Relaxed structures: SrSnTeO6

In SrSnTeO6, one Sn atom in 6 was replaced by Ge, Nb or In. All runs used one cell of 54 atoms, in which the atoms and the lattice relaxed.

SrSnTeO6 (P312), relaxed in r2SCAN+rVV10:
{"group": "P312", "cell": {"a": 5.309, "c": 5.315}, "sites": [["O", "6l", 0.0185, 0.3846, 0.293], ["Sn", "1f", "2/3", "1/3", 0.5], ["Sr", "1a", 0, 0, 0], ["Te", "1d", "1/3", "2/3", 0.5]]}

SrSnTeO6 (P312), relaxed in r2SCAN0:
{"group": "P312", "cell": {"a": 5.276, "c": 5.342}, "sites": [["O", "6l", 0.0193, 0.3853, 0.2974], ["Sn", "1f", "2/3", "1/3", 0.5], ["Sr", "1a", 0, 0, 0], ["Te", "1d", "1/3", "2/3", 0.5]]}

Ge substituting for Sn in SrSnTeO6 (P312), 1 in 6, relaxed in r2SCAN:
{"group": "R32", "cell": {"a": 9.141, "c": 32.282}, "sites": [["Ge", "3b", 0, 0, 0.5], ["O", "18f", 0.072, 0.2166, 0.7984], ["O", "18f", 0.0803, 0.2001, 0.4672], ["O", "18f", 0.0832, 0.2169, 0.2994], ["O", "18f", 0.0838, 0.2185, 0.632], ["O", "18f", 0.0852, 0.2183, 0.9659], ["O", "18f", 0.0896, 0.2212, 0.1331], ["Sn", "3a", 0, 0, 0], ["Sn", "6c", 0, 0, 0.1668], ["Sn", "6c", 0, 0, 0.334], ["Sr", "18f", 0.0013, 0.6638, 0.9162], ["Te", "9d", 0, 0.3327, 0], ["Te", "9e", 0, 0.3232, 0.5]]}

Ge substituting for Sn in SrSnTeO6 (P312), 1 in 6, relaxed in PBEsol:
{"group": "R32", "cell": {"a": 9.155, "c": 32.126}, "sites": [["Ge", "3a", 0, 0, 0], ["O", "18f", 0.0728, 0.2166, 0.298], ["O", "18f", 0.0807, 0.2003, 0.9667], ["O", "18f", 0.0837, 0.217, 0.7989], ["O", "18f", 0.0844, 0.2185, 0.1316], ["O", "18f", 0.0857, 0.2182, 0.4654], ["O", "18f", 0.09, 0.221, 0.6326], ["Sn", "3b", 0, 0, 0.5], ["Sn", "6c", 0, 0, 0.166], ["Sn", "6c", 0, 0, 0.3332], ["Sr", "18f", 0.0011, 0.664, 0.4162], ["Te", "9d", 0, 0.3235, 0], ["Te", "9e", 0, 0.3327, 0.5]]}

Ge substituting for Sn in SrSnTeO6 (P312), 1 in 6, relaxed in r2SCAN+rVV10:
{"group": "R32", "cell": {"a": 9.124, "c": 31.981}, "sites": [["Ge", "3b", 0, 0, 0.5], ["O", "18f", 0.0718, 0.2164, 0.7981], ["O", "18f", 0.0803, 0.2, 0.4669], ["O", "18f", 0.083, 0.2166, 0.2992], ["O", "18f", 0.0838, 0.2187, 0.6316], ["O", "18f", 0.0855, 0.2183, 0.9656], ["O", "18f", 0.0897, 0.2212, 0.1328], ["Sn", "3a", 0, 0, 0], ["Sn", "6c", 0, 0, 0.1668], ["Sn", "6c", 0, 0, 0.3342], ["Sr", "18f", 0.0019, 0.6638, 0.9162], ["Te", "9d", 0, 0.3326, 0], ["Te", "9e", 0, 0.3231, 0.5]]}

Ge substituting for Sn in SrSnTeO6 (P312), 1 in 6, relaxed in r2SCAN0:
{"group": "R32", "cell": {"a": 9.067, "c": 32.142}, "sites": [["Ge", "3b", 0, 0, 0.5], ["O", "18f", 0.0719, 0.2169, 0.7989], ["O", "18f", 0.0801, 0.2003, 0.4676], ["O", "18f", 0.0831, 0.2173, 0.2998], ["O", "18f", 0.0837, 0.2187, 0.6325], ["O", "18f", 0.085, 0.2185, 0.9663], ["O", "18f", 0.0895, 0.2215, 0.1335], ["Sn", "3a", 0, 0, 0], ["Sn", "6c", 0, 0, 0.1668], ["Sn", "6c", 0, 0, 0.334], ["Sr", "18f", 0.0011, 0.6638, 0.9162], ["Te", "9d", 0, 0.3327, 0], ["Te", "9e", 0, 0.3231, 0.5]]}

Nb substituting for Sn in SrSnTeO6 (P312), 1 in 6, spin-polarized, relaxed in r2SCAN:
{"group": "R32", "cell": {"a": 9.235, "c": 32.093}, "sites": [["Nb", "3a", 0, 0, 0], ["O", "18f", 0.0726, 0.2101, 0.9655], ["O", "18f", 0.082, 0.2167, 0.1325], ["O", "18f", 0.0833, 0.2177, 0.4658], ["O", "18f", 0.0833, 0.2179, 0.799], ["O", "18f", 0.0841, 0.2161, 0.633], ["O", "18f", 0.085, 0.2179, 0.2986], ["Sn", "3b", 0, 0, 0.5], ["Sn", "6c", 0, 0, 0.1671], ["Sn", "6c", 0, 0, 0.3327], ["Sr", "18f", 0.0006, 0.6708, 0.0833], ["Te", "9d", 0, 0.3364, 0], ["Te", "9e", 0, 0.3333, 0.5]]}

Nb substituting for Sn in SrSnTeO6 (P312), 1 in 6, spin-polarized, relaxed in PBEsol:
{"group": "R32", "cell": {"a": 9.249, "c": 31.946}, "sites": [["Nb", "3b", 0, 0, 0.5], ["O", "18f", 0.0714, 0.2052, 0.465], ["O", "18f", 0.0826, 0.2167, 0.632], ["O", "18f", 0.0837, 0.2178, 0.2986], ["O", "18f", 0.084, 0.2177, 0.9653], ["O", "18f", 0.0841, 0.2174, 0.7978], ["O", "18f", 0.0868, 0.2168, 0.1328], ["Sn", "3a", 0, 0, 0], ["Sn", "6c", 0, 0, 0.1674], ["Sn", "6c", 0, 0, 0.333], ["Sr", "18f", 0, 0.6702, 0.5834], ["Te", "9d", 0, 0.3332, 0], ["Te", "9e", 0, 0.3359, 0.5]]}

Nb substituting for Sn in SrSnTeO6 (P312), 1 in 6, spin-polarized, relaxed in r2SCAN+rVV10:
{"group": "R32", "cell": {"a": 9.219, "c": 31.771}, "sites": [["Nb", "3b", 0, 0, 0.5], ["O", "18f", 0.0724, 0.21, 0.4651], ["O", "18f", 0.0819, 0.2165, 0.6322], ["O", "18f", 0.0834, 0.2179, 0.2987], ["O", "18f", 0.0834, 0.2177, 0.9654], ["O", "18f", 0.0842, 0.216, 0.1327], ["O", "18f", 0.085, 0.2179, 0.7982], ["Sn", "3a", 0, 0, 0], ["Sn", "6c", 0, 0, 0.1673], ["Sn", "6c", 0, 0, 0.3329], ["Sr", "18f", 0.0005, 0.671, 0.5833], ["Te", "9d", 0, 0.3333, 0], ["Te", "9e", 0, 0.3365, 0.5]]}

Nb substituting for Sn in SrSnTeO6 (P312), 1 in 6, spin-polarized, relaxed in r2SCAN0:
{"group": "R32", "cell": {"a": 9.158, "c": 31.954}, "sites": [["Nb", "3a", 0, 0, 0], ["O", "18f", 0.0759, 0.2154, 0.9661], ["O", "18f", 0.082, 0.217, 0.1329], ["O", "18f", 0.0821, 0.2162, 0.6331], ["O", "18f", 0.083, 0.2179, 0.4662], ["O", "18f", 0.0831, 0.2182, 0.7994], ["O", "18f", 0.0857, 0.2183, 0.2993], ["Sn", "3b", 0, 0, 0.5], ["Sn", "6c", 0, 0, 0.1671], ["Sn", "6c", 0, 0, 0.333], ["Sr", "18f", 0.0007, 0.6704, 0.0833], ["Te", "9d", 0, 0.3367, 0], ["Te", "9e", 0, 0.3333, 0.5]]}

In substituting for Sn in SrSnTeO6 (P312), 1 in 6, spin-polarized, relaxed in r2SCAN:
{"group": "R32", "cell": {"a": 9.243, "c": 32.121}, "sites": [["In", "3b", 0, 0, 0.5], ["O", "18f", 0.0793, 0.2152, 0.132], ["O", "18f", 0.0823, 0.2168, 0.6326], ["O", "18f", 0.0824, 0.2174, 0.9658], ["O", "18f", 0.0833, 0.2179, 0.299], ["O", "18f", 0.0852, 0.2267, 0.4654], ["O", "18f", 0.0876, 0.2178, 0.7995], ["Sn", "3a", 0, 0, 0], ["Sn", "6c", 0, 0, 0.1662], ["Sn", "6c", 0, 0, 0.3329], ["Sr", "18f", 0.0001, 0.6642, 0.75], ["Te", "9d", 0, 0.3337, 0], ["Te", "9e", 0, 0.3359, 0.5]]}

In substituting for Sn in SrSnTeO6 (P312), 1 in 6, spin-polarized, relaxed in PBEsol:
{"group": "R32", "cell": {"a": 9.253, "c": 31.972}, "sites": [["In", "3b", 0, 0, 0.5], ["O", "18f", 0.0801, 0.2155, 0.1315], ["O", "18f", 0.0828, 0.2168, 0.6321], ["O", "18f", 0.0832, 0.2175, 0.9653], ["O", "18f", 0.0838, 0.2178, 0.2985], ["O", "18f", 0.0859, 0.2264, 0.465], ["O", "18f", 0.0881, 0.2179, 0.7991], ["Sn", "3a", 0, 0, 0], ["Sn", "6c", 0, 0, 0.1661], ["Sn", "6c", 0, 0, 0.333], ["Sr", "18f", 0.0003, 0.6645, 0.25], ["Te", "9d", 0, 0.3336, 0], ["Te", "9e", 0, 0.3352, 0.5]]}

In substituting for Sn in SrSnTeO6 (P312), 1 in 6, spin-polarized, relaxed in r2SCAN+rVV10:
{"group": "R32", "cell": {"a": 9.226, "c": 31.807}, "sites": [["In", "3a", 0, 0, 0], ["O", "18f", 0.0793, 0.2152, 0.6317], ["O", "18f", 0.0823, 0.2166, 0.1324], ["O", "18f", 0.0823, 0.2173, 0.4655], ["O", "18f", 0.0834, 0.2179, 0.7986], ["O", "18f", 0.0851, 0.2265, 0.9651], ["O", "18f", 0.0875, 0.2178, 0.2992], ["Sn", "3b", 0, 0, 0.5], ["Sn", "6c", 0, 0, 0.1672], ["Sn", "6c", 0, 0, 0.3338], ["Sr", "18f", 0.0001, 0.6641, 0.25], ["Te", "9d", 0, 0.3359, 0], ["Te", "9e", 0, 0.3337, 0.5]]}
